Relaxed structures from a DFT study of these cases:
- bis(ethylcyclopentadienyl)ruthenium adsorbed on a full inhibitor layer of butanethiol (bound by BuSH → C4H9S* + ½ H2; 6.1 per nm²) on bare Co(0001)
- the reaction Ru(EtCp)2 → C14H17Ru* + H* (by C-H scission; Ru(EtCp)2 = bis(ethylcyclopentadienyl)ruthenium) at a full inhibitor layer of butanethiol (bound by BuSH → C4H9S* + ½ H2; 6.1 per nm²) on bare Co(0001)
- the reaction Ru(EtCp)2 → Ru(EtCp)* + EtCp* (Ru(EtCp)2 = bis(ethylcyclopentadienyl)ruthenium) at a full inhibitor layer of butanethiol (bound by BuSH → C4H9S* + ½ H2; 6.1 per nm²) on bare Co(0001)
- the reaction [C4H9S]* + Ru(EtCp)2 → EtCp* + [C4H9S]Ru(EtCp) (Ru(EtCp)2 = bis(ethylcyclopentadienyl)ruthenium) at a full inhibitor layer of butanethiol (bound by BuSH → C4H9S* + ½ H2; 6.1 per nm²) on bare Co(0001)
- bis(ethylcyclopentadienyl)ruthenium adsorbed on a full inhibitor layer of butanethiol (bound by BuSH → C4H9S* + ½ H2; 6.1 per nm²), less one molecule per cell, on bare Co(0001)
- the reaction Ru(EtCp)2 → C14H17Ru* + H* (by C-H scission; Ru(EtCp)2 = bis(ethylcyclopentadienyl)ruthenium) at a full inhibitor layer of butanethiol (bound by BuSH → C4H9S* + ½ H2; 6.1 per nm²), less one molecule per cell, on bare Co(0001)
- the reaction [C4H9S]* + Ru(EtCp)2 → EtCp* + [C4H9S]Ru(EtCp) (Ru(EtCp)2 = bis(ethylcyclopentadienyl)ruthenium) at a full inhibitor layer of butanethiol (bound by BuSH → C4H9S* + ½ H2; 6.1 per nm²), less one molecule per cell, on bare Co(0001)
- the reaction Ru(EtCp)2 → Ru(EtCp)* + EtCp* (Ru(EtCp)2 = bis(ethylcyclopentadienyl)ruthenium) at a full inhibitor layer of butanethiol (bound by BuSH → C4H9S* + ½ H2; 6.1 per nm²), less one molecule per cell, on bare Co(0001)

They can include metastable forms and reference structures, such as a clean host or a free molecule. Learned potentials proposed many of the starting structures, and made any amorphous part.

A slab (C32Co112H72S8, net moment 200.5 μB), relaxed in r2SCAN+rVV10 with the first 56 atoms held:
224
Lattice="13.0347 0 0 -6.5174 11.2884 0 0 0 27.5" pbc="T T F"
Co 3.724 0.537 6
Co 10.242 0.537 6
Co -0.466 1.344 6
Co 6.052 1.344 6
Co 1.862 2.15 6
Co 8.38 2.15 6
Co 4.19 2.957 6
Co 10.707 2.957 6
Co 0 3.763 6
Co 6.517 3.763 6
Co 2.328 4.569 6
Co 8.845 4.569 6
Co -1.862 5.375 6
Co 4.655 5.375 6
Co 0.465 6.182 6
Co 6.983 6.182 6
Co -3.724 6.988 6
Co 2.793 6.988 6
Co -1.397 7.794 6
Co 5.121 7.794 6
Co 0.931 8.601 6
Co 7.448 8.601 6
Co -3.259 9.407 6
Co 3.259 9.407 6
Co -0.931 10.213 6
Co 5.586 10.213 6
Co -5.121 11.02 6
Co 1.397 11.02 6
Co 5.121 0.269 8.001
Co 11.638 0.269 8.001
Co 0.931 1.075 8.001
Co 7.448 1.075 8.001
Co 3.259 1.881 8.001
Co 9.776 1.881 8.001
Co -0.931 2.688 8.001
Co 5.586 2.688 8.001
Co 1.397 3.494 8.001
Co 7.914 3.494 8.001
Co 3.724 4.3 8.001
Co 10.242 4.3 8.001
Co -0.465 5.107 8.001
Co 6.052 5.107 8.001
Co 1.862 5.913 8.001
Co 8.38 5.913 8.001
Co -2.328 6.719 8.001
Co 4.19 6.719 8.001
Co 0 7.526 8.001
Co 6.517 7.526 8.001
Co -4.19 8.332 8.001
Co 2.328 8.332 8.001
Co -1.862 9.138 8.001
Co 4.655 9.138 8.001
Co 0.466 9.945 8.001
Co 6.983 9.945 8.001
Co -3.724 10.751 8.001
Co 2.793 10.751 8.001
Co 10.26 0.547 10.047
Co 10.723 2.959 10.044
Co 6.528 3.78 10.05
Co 2.32 4.58 10.05
Co 0.937 8.599 10.048
Co 3.271 9.404 10.046
Co 1.412 11.036 10.036
Co 3.738 0.552 10.085
Co -0.455 1.35 10.086
Co 6.07 1.356 10.07
Co 1.876 2.155 10.063
Co 8.394 2.171 10.073
Co 4.197 2.967 10.057
Co -0.005 3.779 10.059
Co 8.837 4.586 10.053
Co -1.861 5.395 10.06
Co 4.671 5.392 10.058
Co 0.47 6.201 10.093
Co 7 6.188 10.074
Co -3.71 7.006 10.066
Co 2.806 6.979 10.076
Co -1.389 7.812 10.094
Co 5.127 7.799 10.073
Co 7.454 8.606 10.07
Co -3.244 9.404 10.082
Co -0.931 10.232 10.071
Co 5.597 10.205 10.072
Co -5.114 11.026 10.058
Co 3.716 4.309 11.935
Co 10.226 4.3 11.928
Co 0.503 9.952 11.943
Co 2.791 10.741 11.937
Co 5.177 0.294 12.041
Co 11.616 0.274 12.018
Co 0.989 1.078 12.015
Co 7.477 1.059 11.984
Co 3.277 1.911 12.045
Co 9.826 1.879 12.02
Co -0.949 2.696 12.027
Co 5.593 2.707 11.996
Co 1.374 3.492 12.002
Co 7.922 3.5 12.022
Co -0.474 5.1 12.011
Co 6.03 5.087 12.023
Co 1.858 5.876 12.045
Co 8.44 5.958 12.03
Co -2.31 6.713 12.039
Co 4.201 6.732 12.04
Co 6.508 7.52 12.003
Co -4.219 8.348 12.024
Co 2.309 8.328 11.98
Co 4.603 9.121 12.026
Co 7.005 9.978 12.016
Co -3.721 10.776 11.998
Co 0.001 7.588 12.061
Co -1.812 9.219 12.073
S 4.639 1.718 13.813
S 0.422 2.377 13.767
S 8.624 2.356 13.83
S 7.151 5.791 13.832
S -0.862 6.464 13.774
S -3.33 9.378 13.797
S 5.504 10.067 13.801
S 3.066 6.244 13.898
H 2.801 0.194 14.938
H 9.49 4.339 14.897
H 7.386 7.955 14.901
H 3.065 8.464 14.887
H 3.615 11.093 14.907
H 11.575 0.84 14.995
H 6.194 3.123 15.008
H 4.569 3.83 14.977
H 5.708 7.371 14.973
H 1.461 7.698 14.98
H 10.596 2.954 15.088
H 2.234 3.192 15.119
C 9.553 3.277 15.15
H 0.882 4.341 15.082
C 6.754 7.086 15.102
C 2.534 7.536 15.12
H -5.059 10.336 15.143
C 4.69 11.106 15.111
C 5.134 2.909 15.154
C 1.149 3.289 15.207
C -3.971 10.447 15.174
H -2.765 6.633 15.251
C -1.712 6.907 15.355
H -1.647 7.995 15.397
H 0.839 1.619 16.52
H 3.803 1.959 16.536
C 4.844 2.301 16.512
C 0.617 2.693 16.497
H -0.476 2.78 16.509
C 8.924 2.97 16.495
H 7.89 3.329 16.491
H -1.206 5.173 16.524
H 8.056 6.103 16.497
H 0.021 6.428 16.531
C 7.025 6.483 16.469
C 2.856 7.017 16.511
H 4.748 9.476 16.506
C -3.371 9.994 16.492
H -2.284 10.143 16.466
C 5.034 10.534 16.472
H 8.875 1.883 16.629
H 6.377 5.611 16.609
H 2.418 6.018 16.63
C -1.061 6.259 16.559
H 3.941 6.879 16.603
H -3.532 8.917 16.617
H 6.121 10.557 16.606
H 5.464 1.407 16.653
H 11.121 1.063 17.537
H 4.41 4.146 17.532
H 7.44 8.349 17.462
H 2.762 8.929 17.508
H 3.277 11.208 17.513
H 2.728 0.518 17.579
H 10.723 3.286 17.631
H 6.092 3.672 17.608
H 9.671 4.683 17.56
C 6.82 7.46 17.622
H 5.783 7.813 17.624
C 2.361 7.918 17.638
H 1.271 8.016 17.573
C 4.365 11.285 17.617
H 2.287 3.347 17.686
C 5.072 3.281 17.66
C 1.193 3.365 17.739
C 9.672 3.594 17.667
H 0.908 4.422 17.741
H -5.046 10.593 17.706
C -3.958 10.731 17.692
H -2.725 6.74 17.841
C -1.631 6.829 17.857
H -1.423 7.904 17.892
C 4.845 2.64 19.024
C 0.727 2.703 19.03
C 9.072 3.202 19.01
H 8.198 6.512 19.006
C 7.151 6.828 18.968
C 2.756 7.37 19.004
C -3.366 10.256 19.012
H -2.283 10.404 19.029
C 4.797 10.759 18.98
H 1.033 1.654 19.063
H 9.102 2.117 19.146
H 3.839 2.22 19.103
H -0.364 2.727 19.115
H 8.027 3.517 19.08
H -1.296 5.083 19.098
H 6.537 5.94 19.144
C -1.077 6.153 19.102
H 2.369 6.356 19.142
H 3.844 7.314 19.1
H 4.53 9.706 19.097
H 5.881 10.837 19.103
H 5.555 1.826 19.192
H 0.008 6.267 19.158
H -3.558 9.19 19.164
H 10.847 0.028 19.795
H 4.967 3.364 19.832
H 9.612 3.661 19.843
H 6.982 7.523 19.793
H 2.378 7.989 19.82
H 1.139 3.202 19.909
H -3.79 10.798 19.86
H -1.503 6.58 20.013
